Relaxed structures from a DFT study of Si substituting for Ti at the (113) twin boundary in C54 TiSi2

They can include metastable forms and reference structures, such as a clean host or a free molecule. Learned potentials proposed many of the starting structures, and made any amorphous part.

A periodic cell (Si97Ti47), relaxed in r2SCAN with the first 20 atoms held:
144
Lattice="9.5151 0 0 3.6002 7.5218 0 0 0 28.5201" pbc="T T T"
Si 4.846 6.03 0.62
Si 9.604 6.03 0.62
Si 2.332 2.714 0.798
Si 7.089 2.714 0.798
Si 7.17 7.119 0.988
Si 11.927 7.119 0.988
Ti 4.736 3.611 1.325
Ti 9.494 3.611 1.325
Ti 1.089 0.76 1.959
Ti 5.847 0.76 1.959
Si 5.851 3.106 26.731
Si 10.609 3.106 26.731
Si 4.641 5.986 26.879
Si 9.398 5.986 26.879
Ti 3.598 1.864 27.319
Ti 8.355 1.864 27.319
Si 1.187 0.91 28.019
Si 5.945 0.91 28.019
Ti 2.397 4.916 28.019
Ti 7.155 4.916 28.019
Si 2.356 4.869 2.128
Si 7.114 4.863 2.137
Si 3.529 1.88 2.748
Si 8.284 1.889 2.757
Si 4.808 5.92 3.01
Si 9.562 5.916 3.01
Si 5.945 3.059 3.504
Si 10.703 3.068 3.487
Ti 7.158 7.042 3.672
Ti 11.912 7.047 3.663
Ti 8.31 4.145 4.308
Ti 3.551 4.151 4.288
Si 1.143 0.714 4.487
Si 5.907 0.7 4.495
Si 5.949 5.293 5.114
Si 10.71 5.311 5.11
Si 3.604 1.795 5.241
Si 8.355 1.794 5.26
Si 3.63 6.414 5.819
Si 8.395 6.395 5.837
Ti 5.966 2.928 6.05
Ti 10.71 2.948 6.013
Ti 2.382 0.012 6.611
Ti 7.145 0.029 6.625
Si 3.567 4.126 6.821
Si 8.335 4.083 6.862
Si 4.756 1.147 7.393
Si 9.499 1.184 7.408
Si 6.024 5.164 7.611
Si 10.786 5.174 7.609
Si 2.515 2.213 7.95
Si 7.202 2.281 8.176
Ti 8.376 6.323 8.395
Ti 3.618 6.351 8.379
Ti 4.776 3.392 8.97
Ti 9.587 3.394 9.047
Si 5.961 7.381 9.112
Si 10.732 7.481 9.184
Si 7.145 4.585 9.798
Si 2.353 4.657 9.789
Si 4.936 0.971 9.9
Si 9.47 1.015 9.957
Si 2.541 2.291 10.259
Si 4.788 5.71 10.532
Si 9.607 5.677 10.538
Ti 7.107 2.228 10.725
Ti 7.135 6.822 11.329
Ti 11.935 6.733 11.371
Si 4.876 3.477 11.53
Si 9.357 3.474 11.645
Si 5.845 0.488 12.16
Si 1.19 0.428 12.291
Si 3.308 1.744 12.501
Si 7.232 4.39 12.487
Si 8.479 1.47 12.624
Si 2.503 4.415 12.799
Ti 4.766 5.583 13.041
Ti 9.512 5.666 13.062
Ti 5.829 2.622 13.771
Ti 10.614 2.615 13.841
Si 7.166 6.543 13.781
Si 11.977 6.638 13.838
Si 3.497 1.508 14.838
Si 8.195 1.529 14.892
Si 5.96 4.822 15.103
Si 10.735 4.849 15.111
Si 5.882 0.418 15.248
Si 1.129 0.425 15.278
Ti 3.563 3.935 15.597
Ti 8.328 3.947 15.591
Ti 7.199 6.793 16.236
Ti 11.937 6.811 16.278
Si 5.953 2.675 16.41
Si 10.713 2.686 16.435
Si 4.763 5.655 17.041
Si 9.518 5.652 17.063
Si 3.498 1.635 17.253
Si 8.264 1.636 17.294
Si 2.369 4.479 17.789
Si 7.127 4.475 17.784
Ti 1.162 0.491 17.949
Ti 5.916 0.496 17.942
Ti 4.77 3.381 18.583
Ti 9.525 3.388 18.592
Si 7.178 6.834 18.766
Si 11.936 6.83 18.79
Si 2.387 2.22 19.397
Si 7.134 2.224 19.404
Si 4.74 5.728 19.545
Si 9.496 5.732 19.554
Si 4.712 1.113 20.117
Si 9.472 1.116 20.122
Ti 2.382 4.583 20.327
Ti 7.138 4.587 20.325
Ti 5.964 7.485 20.906
Ti 10.721 7.489 20.915
Si 4.783 3.424 21.124
Si 9.541 3.425 21.128
Si 3.613 6.335 21.698
Si 8.368 6.336 21.7
Si 2.343 2.32 21.894
Si 7.103 2.323 21.898
Si 5.921 5.221 22.449
Si 10.681 5.222 22.45
Ti 4.755 1.164 22.659
Ti 9.513 1.163 22.662
Ti 3.569 4.079 23.268
Ti 8.327 4.08 23.269
Si 2.408 0.004 23.448
Si 7.166 0.004 23.451
Si 5.975 2.91 24.075
Si 10.734 2.909 24.075
Si 3.555 6.444 24.212
Si 8.314 6.445 24.212
Si 3.531 1.806 24.787
Si 8.29 1.806 24.788
Ti 5.99 5.257 24.979
Ti 10.748 5.256 24.979
Ti 1.184 0.703 25.589
Ti 5.942 0.703 25.59
Si 3.607 4.063 25.834
Si 8.365 4.064 25.834
Si 7.146 7.059 26.376
Si 11.904 7.058 26.379

A slab (Si97Ti47), relaxed in r2SCAN with the first 20 atoms held:
144
Lattice="9.5151 0 0 3.6002 7.5218 0 0 0 40.75" pbc="T T F"
Si 5.832 3.123 18.405
Si 10.589 3.123 18.405
Si 4.633 6.003 18.535
Si 9.391 6.003 18.535
Ti 3.577 1.875 18.972
Ti 8.335 1.875 18.972
Si 1.158 0.936 19.682
Si 5.915 0.936 19.682
Ti 2.395 4.929 19.682
Ti 7.152 4.929 19.682
Si 4.847 6.037 20.796
Si 9.605 6.037 20.796
Si 2.337 2.722 20.983
Si 7.095 2.722 20.983
Si 7.171 7.128 21.169
Si 11.928 7.128 21.169
Ti 4.743 3.61 21.492
Ti 9.501 3.61 21.492
Ti 1.103 0.764 22.145
Ti 5.861 0.764 22.145
Si 3.62 1.438 6.501
Si 8.38 1.436 6.5
Si 5.986 4.776 6.722
Si 10.744 4.774 6.722
Si 1.207 0.369 7.072
Si 5.964 0.369 7.07
Ti 3.626 3.854 7.303
Ti 8.383 3.853 7.303
Si 5.995 2.653 7.945
Si 10.752 2.653 7.944
Ti 7.216 6.765 7.853
Ti 11.974 6.765 7.853
Si 4.798 5.711 8.593
Si 9.556 5.712 8.592
Si 3.583 1.589 8.893
Si 8.34 1.59 8.892
Si 2.404 4.487 9.41
Si 7.162 4.487 9.41
Ti 1.212 0.487 9.662
Ti 5.97 0.487 9.661
Ti 4.812 3.353 10.214
Ti 9.569 3.353 10.214
Si 7.216 6.82 10.404
Si 11.974 6.821 10.404
Si 2.438 2.23 11.027
Si 7.195 2.23 11.027
Si 4.76 5.723 11.157
Si 9.518 5.723 11.156
Si 4.737 1.112 11.78
Si 9.494 1.112 11.78
Ti 2.407 4.583 11.96
Ti 7.164 4.583 11.96
Ti 5.988 7.487 12.543
Ti 10.745 7.487 12.543
Si 4.803 3.429 12.766
Si 9.56 3.429 12.766
Si 3.641 6.334 13.338
Si 8.399 6.334 13.338
Si 2.361 2.324 13.533
Si 7.119 2.324 13.534
Si 5.946 5.223 14.091
Si 10.703 5.223 14.09
Ti 4.768 1.169 14.316
Ti 9.525 1.169 14.316
Ti 3.588 4.081 14.92
Ti 8.346 4.081 14.92
Si 2.418 0.014 15.095
Si 7.175 0.014 15.095
Si 5.989 2.917 15.718
Si 10.747 2.917 15.717
Si 8.317 6.45 15.858
Si 3.559 6.45 15.858
Si 3.535 1.816 16.439
Si 8.293 1.816 16.439
Ti 5.987 5.264 16.628
Ti 10.745 5.264 16.628
Ti 1.188 0.714 17.243
Ti 5.945 0.714 17.244
Si 3.605 4.074 17.487
Si 8.362 4.074 17.487
Si 7.144 7.067 18.029
Si 11.901 7.067 18.029
Si 2.36 4.873 22.314
Si 7.115 4.873 22.314
Si 3.532 1.902 22.946
Si 8.288 1.901 22.945
Si 4.799 5.927 23.192
Si 9.555 5.929 23.192
Si 5.936 3.078 23.692
Si 10.696 3.077 23.688
Ti 7.148 7.059 23.848
Ti 11.906 7.059 23.851
Ti 3.538 4.166 24.487
Ti 8.296 4.166 24.488
Si 1.134 0.72 24.68
Si 5.894 0.722 24.679
Si 5.933 5.322 25.299
Si 10.693 5.324 25.302
Si 3.581 1.816 25.454
Si 8.346 1.815 25.454
Si 3.601 6.435 26.027
Si 8.364 6.432 26.021
Ti 5.947 2.955 26.24
Ti 10.698 2.958 26.234
Ti 2.355 0.057 26.822
Ti 7.112 0.067 26.819
Si 3.545 4.117 27.026
Si 8.292 4.117 27.027
Si 4.715 1.199 27.602
Si 9.462 1.212 27.618
Si 5.972 5.22 27.781
Si 10.743 5.231 27.78
Si 2.409 2.316 28.361
Si 7.167 2.309 28.404
Ti 3.589 6.381 28.57
Ti 8.338 6.371 28.567
Ti 9.535 3.466 29.144
Ti 4.751 3.471 29.172
Si 5.96 7.518 29.386
Si 10.674 7.513 29.364
Si 2.355 4.635 29.944
Si 7.104 4.589 29.93
Si 4.777 1.074 30.112
Si 9.547 1.112 30.15
Si 4.8 5.729 30.708
Si 9.546 5.714 30.724
Ti 2.42 2.268 30.886
Ti 7.152 2.184 30.994
Ti 11.896 6.879 31.484
Si 9.486 3.43 31.646
Ti 7.109 6.857 31.622
Si 4.719 3.434 31.748
Si 1.161 0.496 32.248
Si 5.661 0.474 32.333
Si 7.303 4.337 32.331
Si 2.554 4.519 32.422
Si 3.663 1.756 33.146
Ti 4.773 5.702 33.236
Ti 9.569 5.598 33.299
Si 7.621 0.815 33.504
Si 1.314 2.735 33.506
Ti 5.99 2.763 33.814
Si 11.938 6.128 34.21
Si 7.086 5.398 34.319

A slab (Si97Ti47), relaxed in r2SCAN with the first 20 atoms held:
144
Lattice="9.5151 0 0 3.6002 7.5218 0 0 0 40.75" pbc="T T F"
Si 5.832 3.123 18.405
Si 10.589 3.123 18.405
Si 4.633 6.003 18.535
Si 9.391 6.003 18.535
Ti 3.577 1.875 18.972
Ti 8.335 1.875 18.972
Si 1.158 0.936 19.682
Si 5.915 0.936 19.682
Ti 2.395 4.929 19.682
Ti 7.152 4.929 19.682
Si 4.847 6.037 20.796
Si 9.605 6.037 20.796
Si 2.337 2.722 20.983
Si 7.095 2.722 20.983
Si 7.171 7.128 21.169
Si 11.928 7.128 21.169
Ti 4.743 3.61 21.492
Ti 9.501 3.61 21.492
Ti 1.103 0.764 22.145
Ti 5.861 0.764 22.145
Si 3.619 1.437 6.5
Si 8.38 1.437 6.5
Si 5.987 4.774 6.722
Si 10.744 4.774 6.723
Si 1.207 0.368 7.07
Si 5.964 0.368 7.07
Ti 3.626 3.853 7.303
Ti 8.383 3.852 7.303
Si 5.995 2.652 7.944
Si 10.752 2.652 7.943
Ti 7.216 6.765 7.853
Ti 11.974 6.765 7.853
Si 4.798 5.711 8.592
Si 9.555 5.711 8.592
Si 3.583 1.589 8.893
Si 8.34 1.589 8.892
Si 2.404 4.487 9.41
Si 7.162 4.487 9.41
Ti 1.212 0.486 9.661
Ti 5.97 0.486 9.661
Ti 4.811 3.352 10.213
Ti 9.569 3.352 10.213
Si 7.216 6.82 10.403
Si 11.974 6.82 10.403
Si 2.438 2.229 11.026
Si 7.195 2.229 11.026
Si 4.76 5.723 11.156
Si 9.518 5.723 11.156
Si 4.736 1.112 11.779
Si 9.494 1.111 11.779
Ti 2.406 4.582 11.959
Ti 7.164 4.582 11.959
Ti 5.988 7.486 12.543
Ti 10.745 7.486 12.543
Si 4.803 3.428 12.765
Si 9.56 3.428 12.765
Si 3.641 6.334 13.337
Si 8.398 6.334 13.337
Si 2.361 2.324 13.533
Si 7.119 2.324 13.533
Si 5.945 5.222 14.09
Si 10.703 5.222 14.09
Ti 4.767 1.169 14.316
Ti 9.525 1.169 14.316
Ti 3.588 4.081 14.92
Ti 8.346 4.081 14.92
Si 2.418 0.013 15.095
Si 7.175 0.013 15.095
Si 5.989 2.917 15.717
Si 10.747 2.917 15.717
Si 3.559 6.45 15.858
Si 8.317 6.45 15.858
Si 3.535 1.815 16.439
Si 8.292 1.815 16.439
Ti 5.987 5.264 16.627
Ti 10.744 5.264 16.627
Ti 1.188 0.714 17.244
Ti 5.945 0.714 17.243
Si 3.605 4.074 17.487
Si 8.363 4.074 17.487
Si 7.144 7.067 18.028
Si 11.901 7.067 18.029
Si 2.361 4.874 22.314
Si 7.117 4.874 22.314
Si 3.53 1.902 22.945
Si 8.289 1.903 22.945
Si 4.795 5.93 23.192
Si 9.555 5.927 23.191
Si 5.936 3.077 23.691
Si 10.695 3.079 23.691
Ti 7.149 7.059 23.85
Ti 11.906 7.06 23.851
Ti 3.537 4.167 24.49
Ti 8.293 4.167 24.49
Si 1.134 0.722 24.684
Si 5.894 0.723 24.679
Si 5.934 5.324 25.295
Si 10.691 5.322 25.293
Si 3.585 1.814 25.453
Si 8.348 1.814 25.452
Si 3.604 6.434 26.026
Si 8.365 6.435 26.024
Ti 5.944 2.959 26.237
Ti 10.702 2.957 26.239
Ti 2.355 0.063 26.829
Ti 7.111 0.067 26.82
Si 3.534 4.111 27.03
Si 8.297 4.118 27.023
Si 4.704 1.215 27.608
Si 9.466 1.207 27.618
Si 5.947 5.234 27.768
Si 10.725 5.23 27.766
Si 2.414 2.297 28.383
Si 7.174 2.298 28.376
Ti 3.575 6.373 28.57
Ti 8.339 6.385 28.572
Ti 4.763 3.458 29.161
Ti 9.522 3.457 29.155
Si 7.085 0.007 29.383
Si 5.948 7.5 29.398
Si 7.133 4.57 29.823
Si 2.338 4.602 29.9
Si 4.789 1.064 30.132
Si 9.552 1.068 30.131
Si 9.631 5.655 30.602
Si 4.755 5.729 30.713
Ti 2.388 2.234 30.959
Ti 7.163 2.21 30.962
Ti 11.878 6.857 31.552
Si 9.521 3.307 31.655
Si 4.78 3.377 31.717
Ti 7.08 6.922 31.655
Si 6.973 4.45 32.172
Si 1.031 0.534 32.33
Si 2.668 4.385 32.263
Si 5.667 0.633 32.404
Si 9.307 5.726 32.992
Si 8.523 1.768 33.232
Ti 4.684 5.693 33.223
Si 3.751 1.918 33.333
Ti 10.83 2.857 33.728
Ti 6.191 2.792 33.776
Si 11.447 5.479 34.133
Si 7.076 5.373 34.26
